Relaxed structures from a DFT study of N in place of O at the 180° domain wall on (100) in polar orthorhombic (Pca21) HfO2

They can include metastable forms and reference structures, such as a clean host or a free molecule. Learned potentials proposed many of the starting structures, and made any amorphous part.

The defect with the wall at one place (Hf64NO127, charge -1), relaxed in r2SCAN+rVV10:
192
Lattice="5.0433 5.0175 0 -5.0433 5.0175 0 -0.0796 -0.0986 41.7542" pbc="T T T"
Hf -4.946 4.924 0.165
Hf 0.097 4.924 0.165
O -2.798 5.772 0.608
O 2.245 5.772 0.608
O -1.243 3.399 1.253
O -1.243 8.417 1.253
O 1.276 3.589 1.359
O 1.276 8.607 1.359
O -0.477 0.782 1.938
O -0.478 5.8 1.938
Hf -2.409 4.88 2.436
Hf 2.634 4.88 2.436
Hf 0.065 2.558 2.776
Hf 0.065 7.576 2.776
O -3.087 6.617 3.235
O 1.957 6.617 3.235
O -1.172 3.935 3.846
O 3.871 3.935 3.846
O -3.7 3.916 3.972
O 1.344 3.916 3.972
O -0.596 1.576 4.518
O -0.596 6.594 4.518
Hf -2.442 2.553 5.043
Hf -2.442 7.571 5.043
Hf 0.083 4.88 5.39
Hf 0.083 9.897 5.39
O -3.118 5.856 5.873
O 1.926 5.856 5.873
O -1.18 3.504 6.437
O -1.18 8.522 6.437
O 1.342 3.513 6.587
O 1.342 8.53 6.587
O -0.601 0.84 7.128
O -0.601 5.858 7.128
Hf -2.441 4.878 7.663
Hf 2.602 4.878 7.662
Hf 0.08 2.548 8.005
Hf 0.08 7.566 8.006
O -3.122 6.591 8.492
O 1.92 6.59 8.492
O -1.18 3.923 9.046
O 3.863 3.923 9.046
O -3.702 3.917 9.198
O 1.341 3.916 9.2
O -0.603 1.569 9.739
O -0.603 6.587 9.739
Hf -2.443 2.55 10.28
Hf -2.443 7.567 10.28
Hf 0.082 4.881 10.623
Hf 0.08 9.899 10.624
O -3.122 5.854 11.105
O 1.923 5.852 11.104
O -1.179 3.505 11.658
O -1.18 8.523 11.658
O 1.342 3.51 11.813
O 1.341 8.526 11.806
O -0.6 0.841 12.354
O -0.6 5.857 12.351
Hf -2.441 4.874 12.896
Hf 2.6 4.873 12.901
Hf 0.086 2.548 13.246
Hf 0.082 7.562 13.239
O -3.113 6.591 13.717
O 1.924 6.593 13.711
O -1.179 3.921 14.277
O 3.865 3.918 14.27
O -3.701 3.923 14.407
O 1.342 3.914 14.427
O -0.588 1.566 14.969
O -0.595 6.585 14.97
Hf -2.438 2.549 15.504
Hf -2.44 7.561 15.515
Hf -4.953 4.875 15.852
Hf 0.082 4.889 15.883
O -3.116 5.845 16.337
O 1.956 5.83 16.309
O -1.178 3.488 16.9
O -1.173 8.522 16.886
O 1.343 3.496 17.029
O 1.345 8.494 16.98
O -0.573 0.82 17.606
O -0.532 5.833 17.621
Hf -2.453 4.845 18.147
Hf 2.603 4.865 18.108
Hf 0.104 2.536 18.466
Hf 0.125 7.614 18.482
O -3.047 6.646 18.919
O 1.984 6.582 18.922
O -1.14 3.902 19.516
O 3.827 3.91 19.52
N -3.696 3.944 19.613
O 1.334 3.945 19.627
O -0.471 1.612 20.276
O -0.493 6.644 20.291
Hf -2.459 2.585 20.681
Hf -2.44 7.564 20.701
Hf -4.913 4.837 21.002
Hf 0.116 4.88 21.037
O 2.192 5.731 21.443
O -2.762 5.743 21.47
O 1.241 3.31 22.187
O -1.277 3.636 22.189
O 1.25 8.324 22.229
O -1.284 8.653 22.193
O 0.282 0.706 22.939
O 0.227 5.72 22.949
Hf -2.677 4.869 23.305
Hf 2.358 4.87 23.288
Hf -0.115 2.537 23.625
Hf -0.12 7.573 23.643
O -2.077 6.644 24.108
O 2.972 6.634 24.089
O 1.149 3.951 24.743
O -3.894 3.955 24.765
O -1.376 3.905 24.863
O 3.667 3.913 24.863
O 0.522 6.628 25.446
O 0.51 1.617 25.451
Hf -2.651 2.557 25.896
Hf 2.388 2.559 25.896
Hf -0.124 4.88 26.236
Hf -0.122 9.9 26.242
O -1.98 5.856 26.762
O 3.061 5.856 26.761
O 1.139 3.516 27.335
O 1.142 8.528 27.34
O -1.383 3.514 27.479
O -1.384 8.533 27.48
O 0.551 0.838 28.037
O 0.548 5.855 28.035
Hf -2.645 4.887 28.512
Hf 2.396 4.888 28.512
Hf -0.119 2.559 28.857
Hf -0.119 7.576 28.857
O -1.964 6.595 29.391
O 3.079 6.595 29.39
O -3.902 3.926 29.941
O 1.141 3.925 29.939
O -1.381 3.928 30.092
O 3.661 3.928 30.092
O 0.558 1.581 30.644
O 0.56 6.598 30.643
Hf -2.642 2.553 31.131
Hf 2.401 2.553 31.13
Hf -0.119 4.884 31.474
Hf -0.119 9.901 31.474
O -1.959 5.864 32.008
O 3.084 5.864 32.008
O 1.141 3.516 32.55
O 1.141 8.533 32.55
O -1.381 3.512 32.703
O -1.381 8.529 32.704
O 0.561 0.843 33.256
O 0.56 5.861 33.256
Hf -2.641 4.885 33.748
Hf 2.402 4.885 33.748
Hf -0.121 2.555 34.092
Hf -0.121 7.572 34.092
O -1.962 6.594 34.619
O 3.082 6.594 34.619
O -3.904 3.921 35.162
O 1.14 3.921 35.161
O -1.382 3.929 35.312
O 3.661 3.929 35.312
O 0.556 1.578 35.874
O 0.556 6.595 35.874
Hf -2.645 2.554 36.364
Hf 2.398 2.554 36.364
Hf -0.121 4.881 36.711
Hf 4.923 4.881 36.711
O -1.967 5.857 37.23
O 3.076 5.857 37.23
O 1.137 3.517 37.776
O 1.137 8.535 37.776
O -1.39 3.499 37.903
O -1.39 8.516 37.903
O 0.524 0.817 38.513
O 0.524 5.835 38.513
Hf -2.628 4.875 38.978
Hf 2.416 4.875 38.978
Hf -0.154 2.554 39.318
Hf -0.154 7.571 39.318
O -2.087 6.652 39.81
O 2.957 6.652 39.81
O -3.838 3.843 40.39
O 1.205 3.843 40.39
O -1.319 4.035 40.495
O 3.724 4.035 40.495
O 0.232 1.661 41.141
O 0.233 6.678 41.141
Hf -2.66 2.509 41.589
Hf 2.384 2.509 41.589

The defect with the wall at one place (Hf64NO127, charge -1), relaxed in r2SCAN+rVV10:
192
Lattice="5.0433 5.0175 0 -5.0433 5.0175 0 -0.0796 -0.0986 41.7542" pbc="T T T"
Hf -4.946 4.926 0.165
Hf 0.098 4.926 0.165
O -2.798 5.773 0.608
O 2.245 5.773 0.608
O -1.243 3.399 1.253
O -1.243 8.416 1.253
O 1.276 3.59 1.359
O 1.276 8.608 1.359
O -0.477 0.782 1.938
O -0.477 5.8 1.938
Hf -2.408 4.879 2.436
Hf 2.635 4.88 2.436
Hf 0.066 2.558 2.776
Hf 0.066 7.575 2.776
O -3.086 6.616 3.235
O 1.957 6.616 3.235
O -1.171 3.935 3.846
O 3.872 3.934 3.846
O -3.698 3.915 3.972
O 1.345 3.915 3.972
O -0.595 1.575 4.518
O -0.595 6.593 4.518
Hf -2.441 2.551 5.042
Hf -2.441 7.569 5.042
Hf 0.084 4.879 5.39
Hf 0.084 9.896 5.39
O -3.116 5.854 5.874
O 1.927 5.854 5.873
O -1.178 3.501 6.436
O -1.178 8.519 6.436
O 1.343 3.511 6.587
O 1.343 8.528 6.587
O -0.599 0.837 7.128
O -0.599 5.855 7.128
Hf -2.439 4.875 7.662
Hf 2.605 4.875 7.662
Hf 0.082 2.545 8.005
Hf 0.082 7.563 8.005
O -3.121 6.587 8.492
O 1.922 6.587 8.492
O -1.178 3.919 9.045
O 3.865 3.919 9.045
O -3.7 3.914 9.199
O 1.344 3.912 9.2
O -0.601 1.565 9.738
O -0.602 6.582 9.739
Hf -2.441 2.545 10.281
Hf -2.441 7.562 10.28
Hf 0.084 4.876 10.623
Hf 0.082 9.895 10.624
O 1.924 5.848 11.105
O -3.121 5.85 11.107
O -1.176 3.5 11.658
O -1.177 8.518 11.657
O 1.344 3.506 11.815
O 1.343 8.521 11.808
O -0.601 5.853 12.35
O -0.601 0.837 12.352
Hf -2.439 4.868 12.896
Hf 2.603 4.868 12.902
Hf 0.087 2.542 13.246
Hf 0.083 7.556 13.238
O -3.115 6.582 13.72
O 1.922 6.584 13.714
O -1.177 3.914 14.275
O 3.868 3.911 14.269
O -3.699 3.914 14.411
O 1.345 3.905 14.432
O -0.593 1.556 14.965
O -0.599 6.576 14.964
Hf -2.437 2.542 15.506
Hf -2.437 7.553 15.518
Hf -4.954 4.867 15.852
Hf 0.081 4.883 15.881
O -3.123 5.842 16.343
O 1.948 5.83 16.317
O -1.177 3.482 16.897
O -1.171 8.514 16.884
O 1.346 3.494 17.041
O 1.346 8.488 16.992
O -0.59 0.822 17.59
O -0.55 5.838 17.602
Hf -2.453 4.84 18.149
Hf 2.604 4.859 18.11
Hf 0.103 2.523 18.467
Hf 0.121 7.599 18.49
O -3.077 6.617 18.942
O 1.945 6.542 18.959
O -1.126 3.909 19.504
O 3.836 3.912 19.51
N -3.684 3.918 19.639
O 1.347 3.916 19.664
O -0.555 1.572 20.228
O -0.597 6.585 20.242
Hf -2.441 2.588 20.69
Hf -2.433 7.568 20.716
Hf -4.915 4.844 21.014
Hf 0.106 4.883 21.06
O -3.079 5.857 21.586
O 1.942 5.85 21.567
O -1.178 3.548 22.135
O -1.176 8.545 22.134
O 1.344 3.494 22.252
O 1.349 8.516 22.284
O -0.494 0.801 22.941
O -0.49 5.82 22.927
Hf -2.44 4.904 23.317
Hf 2.614 4.913 23.301
Hf 0.113 2.572 23.642
Hf 0.111 7.6 23.649
O -2.813 6.743 24.075
O 2.229 6.74 24.076
O -1.279 3.803 24.811
O 3.764 3.806 24.811
O -3.798 4.146 24.822
O 1.247 4.148 24.809
O 0.248 1.736 25.562
O 0.247 6.75 25.561
Hf -2.682 2.586 25.921
Hf 2.361 2.589 25.919
Hf -0.116 4.903 26.247
Hf 4.924 4.907 26.251
O -2.077 5.828 26.707
O 2.967 5.828 26.709
O 1.146 3.502 27.367
O 1.146 8.517 27.369
O -1.377 3.544 27.478
O -1.377 8.563 27.479
O 0.516 0.822 28.06
O 0.515 5.839 28.059
Hf -2.655 4.894 28.514
Hf 2.388 4.894 28.516
Hf -0.125 2.57 28.858
Hf -0.125 7.586 28.858
O -1.983 6.613 29.373
O 3.061 6.613 29.373
O -3.904 3.937 29.951
O 1.139 3.936 29.95
O -1.385 3.935 30.093
O 3.658 3.934 30.093
O 0.547 1.593 30.649
O 0.548 6.61 30.648
Hf -2.648 2.561 31.13
Hf 2.395 2.561 31.13
Hf -0.121 4.89 31.475
Hf 4.922 4.89 31.475
O -1.967 5.868 32.002
O 3.075 5.868 32.002
O 1.139 3.52 32.553
O 1.139 8.537 32.554
O -1.383 3.518 32.703
O -1.384 8.535 32.704
O 0.555 0.847 33.258
O 0.555 5.865 33.258
Hf -2.644 4.89 33.748
Hf 2.399 4.89 33.748
Hf -0.123 2.561 34.092
Hf -0.123 7.578 34.092
O -1.965 6.6 34.618
O 3.078 6.6 34.618
O -3.905 3.927 35.163
O 1.138 3.927 35.163
O -1.384 3.934 35.312
O 3.659 3.934 35.312
O 0.553 1.583 35.875
O 0.553 6.6 35.875
Hf -2.647 2.558 36.364
Hf 2.397 2.558 36.364
Hf -0.122 4.885 36.712
Hf 4.921 4.885 36.712
O -1.969 5.86 37.229
O 3.074 5.86 37.229
O 1.136 3.52 37.777
O 1.136 8.538 37.777
O -1.391 3.502 37.902
O -1.391 8.52 37.902
O 0.523 0.82 38.513
O 0.522 5.837 38.513
Hf -2.628 4.878 38.977
Hf 2.415 4.878 38.977
Hf -0.155 2.557 39.318
Hf -0.155 7.574 39.318
O -2.087 6.655 39.81
O 2.956 6.655 39.81
O -3.838 3.845 40.389
O 1.205 3.845 40.389
O -1.319 4.038 40.495
O 3.724 4.038 40.495
O 0.233 1.663 41.141
O 0.233 6.68 41.141
Hf -2.66 2.51 41.589
Hf 2.383 2.51 41.589

The defect with the wall at one place (Hf64NO127, charge -1), relaxed in r2SCAN+rVV10:
192
Lattice="5.0433 5.0175 0 -5.0433 5.0175 0 -0.0796 -0.0986 41.7542" pbc="T T T"
Hf -4.947 4.923 0.165
Hf 0.096 4.923 0.165
O -2.798 5.771 0.607
O 2.245 5.771 0.607
O -1.244 3.398 1.253
O -1.244 8.415 1.253
O 1.276 3.589 1.359
O 1.275 8.606 1.359
O -0.477 0.781 1.938
O -0.477 5.799 1.938
Hf -2.409 4.879 2.436
Hf 2.635 4.879 2.436
Hf 0.066 2.557 2.776
Hf 0.065 7.575 2.776
O -3.086 6.616 3.235
O 1.957 6.616 3.235
O -1.171 3.934 3.846
O 3.872 3.934 3.846
O -3.699 3.915 3.972
O 1.345 3.915 3.972
O -0.595 1.575 4.518
O -0.595 6.592 4.518
Hf -2.441 2.552 5.042
Hf -2.441 7.569 5.042
Hf 0.084 4.879 5.39
Hf 0.084 9.896 5.389
O -3.116 5.854 5.873
O 1.927 5.854 5.873
O -1.178 3.502 6.436
O -1.178 8.52 6.436
O 1.344 3.512 6.587
O 1.344 8.529 6.587
O -0.599 0.838 7.128
O -0.599 5.856 7.128
Hf -2.438 4.876 7.662
Hf 2.605 4.876 7.662
Hf 0.082 2.546 8.005
Hf 0.082 7.564 8.005
O -3.12 6.588 8.492
O 1.923 6.588 8.492
O -1.177 3.921 9.045
O 3.866 3.921 9.045
O -3.699 3.915 9.199
O 1.344 3.913 9.2
O -0.601 1.566 9.737
O -0.601 6.584 9.738
Hf -2.44 2.547 10.281
Hf -2.439 7.564 10.28
Hf 0.085 4.878 10.623
Hf 0.083 9.897 10.624
O -3.121 5.853 11.106
O 1.924 5.85 11.105
O -1.175 3.502 11.657
O -1.176 8.52 11.656
O 1.346 3.509 11.815
O 1.345 8.524 11.808
O -0.6 5.856 12.349
O -0.6 0.84 12.352
Hf -2.437 4.871 12.897
Hf 2.604 4.871 12.902
Hf 0.089 2.544 13.246
Hf 0.085 7.559 13.238
O -3.114 6.585 13.721
O 1.923 6.587 13.714
O -1.175 3.918 14.274
O 3.87 3.914 14.269
O -3.697 3.917 14.412
O 1.347 3.908 14.433
O -0.593 1.559 14.963
O -0.599 6.579 14.962
Hf -2.434 2.546 15.507
Hf -2.435 7.556 15.519
Hf -4.952 4.871 15.852
Hf 0.083 4.888 15.881
O -3.124 5.849 16.345
O 1.947 5.837 16.319
O -1.174 3.487 16.896
O -1.169 8.519 16.883
O 1.349 3.501 17.045
O 1.349 8.495 16.997
O -0.593 0.829 17.584
O -0.554 5.846 17.597
Hf 2.607 4.863 18.112
Hf -2.45 4.845 18.152
Hf 0.104 2.527 18.466
Hf 0.121 7.603 18.49
O -3.083 6.616 18.947
O 1.938 6.541 18.966
O -1.123 3.913 19.501
O 3.838 3.916 19.509
N -3.681 3.92 19.649
O 1.35 3.917 19.675
O -0.568 1.565 20.209
O -0.612 6.579 20.224
Hf -2.438 2.588 20.692
Hf -2.431 7.57 20.718
Hf -4.915 4.853 21.018
Hf 0.103 4.892 21.062
O -3.106 5.886 21.613
O 1.915 5.88 21.593
O -1.167 3.54 22.127
O -1.164 8.534 22.13
O 1.356 3.518 22.283
O 1.361 8.539 22.316
O -0.584 0.851 22.884
O -0.573 5.863 22.877
Hf -2.429 4.898 23.329
Hf 2.622 4.907 23.311
Hf 0.096 2.567 23.661
Hf 0.097 7.592 23.669
O -3.086 6.63 24.193
O 1.958 6.627 24.195
O -1.181 3.909 24.759
O 3.862 3.913 24.759
O -3.703 3.962 24.88
O 1.342 3.966 24.866
O -0.487 1.641 25.547
O -0.491 6.654 25.544
Hf -2.441 2.551 25.933
Hf -2.444 7.573 25.93
Hf -4.935 4.876 26.264
Hf 0.113 4.873 26.259
O -2.812 5.733 26.689
O 2.236 5.729 26.689
O 1.241 3.311 27.425
O -1.281 3.65 27.428
O 1.242 8.327 27.428
O -1.282 8.665 27.429
O 0.247 0.704 28.174
O 0.25 5.721 28.17
Hf -2.683 4.868 28.538
Hf 2.361 4.868 28.54
Hf -0.121 2.55 28.869
Hf -0.12 7.565 28.869
O -2.077 6.643 29.322
O 2.966 6.643 29.321
O -3.899 3.951 29.982
O 1.144 3.951 29.981
O -1.38 3.908 30.092
O 3.663 3.908 30.093
O 0.514 1.611 30.673
O 0.514 6.628 30.672
Hf -2.656 2.557 31.134
Hf 2.387 2.557 31.134
Hf -0.127 4.881 31.478
Hf 4.916 4.882 31.477
O -1.986 5.853 31.985
O 3.057 5.853 31.985
O 1.136 3.511 32.564
O 1.136 8.529 32.564
O -1.387 3.513 32.705
O -1.387 8.531 32.705
O 0.544 0.837 33.263
O 0.544 5.854 33.263
Hf -2.65 4.884 33.749
Hf 2.394 4.884 33.748
Hf -0.126 2.556 34.094
Hf -0.126 7.574 34.094
O -1.973 6.597 34.613
O 3.07 6.597 34.613
O -3.907 3.924 35.167
O 1.136 3.924 35.166
O -1.386 3.929 35.312
O 3.657 3.93 35.312
O 0.547 1.581 35.877
O 0.548 6.598 35.877
Hf -2.65 2.554 36.364
Hf 2.394 2.555 36.364
Hf -0.124 4.881 36.712
Hf 4.919 4.881 36.712
O -1.972 5.856 37.228
O 3.071 5.856 37.228
O 1.134 3.516 37.778
O 1.134 8.534 37.778
O -1.393 3.498 37.902
O -1.393 8.516 37.902
O 0.52 0.816 38.514
O 0.52 5.833 38.514
Hf -2.63 4.875 38.977
Hf 2.413 4.875 38.977
Hf -0.157 2.553 39.318
Hf -0.157 7.571 39.318
O -2.09 6.652 39.809
O 2.954 6.652 39.809
O -3.84 3.842 40.39
O 1.203 3.842 40.39
O -1.321 4.035 40.495
O 3.723 4.035 40.495
O 0.23 1.66 41.141
O 0.23 6.678 41.141
Hf -2.661 2.508 41.589
Hf 2.382 2.508 41.589
